Relaxed surfaces of ZnTaO4 (P-1)

Miller indices refer to the conventional cell with roughly a = 5.1 Å, b = 4.8 Å, c = 6.2 Å, alpha = 72.3°, beta = 77.8°, gamma = 89.0°. A slab's termination, or an adsorbate's site, needn't be the most stable one. Unless it was free, the lattice is the bulk crystal's, which may come from another functional.

A (011) slab (24 O, 6 Ta and 6 Zn atoms), relaxed in r2SCAN+rVV10:
36
Lattice="5.1098 0 0 1.2004 6.532 0 0 0 27.1684" pbc="T T F"
O 3.404 4.753 7.33
O 5.068 0.083 7.976
O 2.431 1.088 8.381
Ta 2.771 5.703 8.649
Zn 1.59 2.694 8.655
O 4.807 2.689 9.257
Ta 4.174 0.898 9.387
O 1.839 4.287 9.576
O 4.263 5.8 9.987
Zn 5.166 4.189 10.49
O 0.382 0.339 10.616
O 2.891 1.77 11.046
O 3.362 2.884 11.645
Zn 1.201 0.469 12.273
O 0.802 4.286 12.344
O 3.316 5.332 12.825
Ta 2.365 3.505 13.396
O 4.505 0.377 13.583
O 1.641 1.828 13.586
Ta 4.981 5.231 13.773
O 4.03 3.404 14.343
O 1.434 4.45 14.825
Zn 4.945 1.735 14.895
O 3.985 5.852 15.523
O 3.255 0.434 16.123
O 0.654 1.865 16.552
Zn 2.18 4.547 16.679
O 3.083 2.936 17.182
O 5.507 4.449 17.592
Ta 1.972 1.306 17.781
O 2.54 6.047 17.911
Ta 4.575 3.033 18.52
Zn 5.756 6.043 18.514
O 3.715 1.116 18.787
O 1.078 2.121 19.193
O 3.942 3.983 19.838

A (130) slab (64 O, 16 Ta and 16 Zn atoms), relaxed in r2SCAN+rVV10:
96
Lattice="6.1949 0 0 -1.3945 16.0719 0 0 0 28.8526" pbc="T T F"
O 5.303 2.386 7.371
Zn 3.597 2.156 7.781
O 1.898 2.004 8.144
O 3.918 16.032 8.603
Ta 0.159 1.591 8.724
O 1.367 11.716 8.835
O -1.071 13.561 8.852
Zn 3.142 11.759 9.29
O 4.774 11.09 9.874
Ta 0.05 12.476 9.892
O 5.663 2.475 10.142
O 2.816 13.587 10.081
O 1.089 0.142 10.217
Ta 4.418 15.008 10.176
O -0.22 8.59 10.312
O 2.217 6.733 10.377
O 1.494 13.904 10.394
Zn 3.999 6.864 10.824
O 3.628 8.795 11.267
Ta 0.942 7.564 11.409
O -0.893 13.646 11.363
Zn 1.258 15.922 11.356
O 3.232 15.858 11.366
O 5.599 6.234 11.507
O 0.538 11.285 11.528
Ta 5.252 10.013 11.583
Zn 4.974 1.791 11.79
O 3.008 1.869 11.795
O 2.313 9.034 11.805
O 0.895 3.995 11.874
Zn 2.119 11.049 12.71
O 4.078 11.009 12.65
O -0.072 8.822 12.828
Ta 1.86 2.791 12.91
O 0.358 1.508 12.983
O 4.631 3.804 12.97
Zn 4.521 13.001 13.042
O 1.423 6.507 13.118
O 2.553 13.114 13.109
O 3.326 4.23 13.249
Ta -0.033 5.192 13.204
O 0.515 15.348 13.15
O -0.098 12.774 14.235
Ta 1.4 14.032 14.228
O 4.99 6.182 14.283
Zn 3.029 6.274 14.285
O 4.185 15.07 14.291
O 0.858 3.993 14.405
O 1.414 10.483 14.448
Ta 0.873 0.444 14.624
O 2.371 1.702 14.618
Zn 5.438 8.202 14.568
O 3.478 8.294 14.569
O 2.888 15.478 14.562
Ta 2.305 9.284 15.648
O 5.141 10.246 15.603
O 5.915 1.362 15.744
O 0.849 7.969 15.735
O 0.363 15.2 15.702
Zn 3.947 1.475 15.811
O 3.836 10.672 15.883
Ta 0.413 11.685 15.942
O 1.914 12.968 15.869
O 2.345 5.654 16.025
Zn 0.153 3.427 16.143
O 4.389 3.467 16.202
O -0.04 5.442 17.048
O 1.377 10.481 16.979
O -0.735 12.607 17.057
Zn 3.494 12.686 17.062
O 1.734 3.191 17.324
Ta 3.216 4.463 17.27
O 2.869 8.242 17.346
Ta 1.331 6.912 17.444
O 3.166 0.83 17.49
Zn -0.38 14.626 17.497
O 3.841 14.69 17.487
O 4.84 5.681 17.586
Zn 4.469 7.612 18.028
O 0.779 0.573 18.459
O 2.493 5.887 18.541
O 0.055 7.743 18.475
O 1.184 14.334 18.636
O 2.804 12.002 18.711
Ta 2.655 15.54 18.677
O 5.651 0.889 18.772
Ta 2.223 2.001 18.96
O 3.694 3.386 18.979
Zn 5.326 2.718 19.562
O 3.344 0.915 20.001
O 0.906 2.76 20.018
Ta 2.113 12.885 20.129
O 3.155 14.516 20.25
O 0.375 12.472 20.709
Zn 4.87 12.32 21.072
O 3.164 12.09 21.481
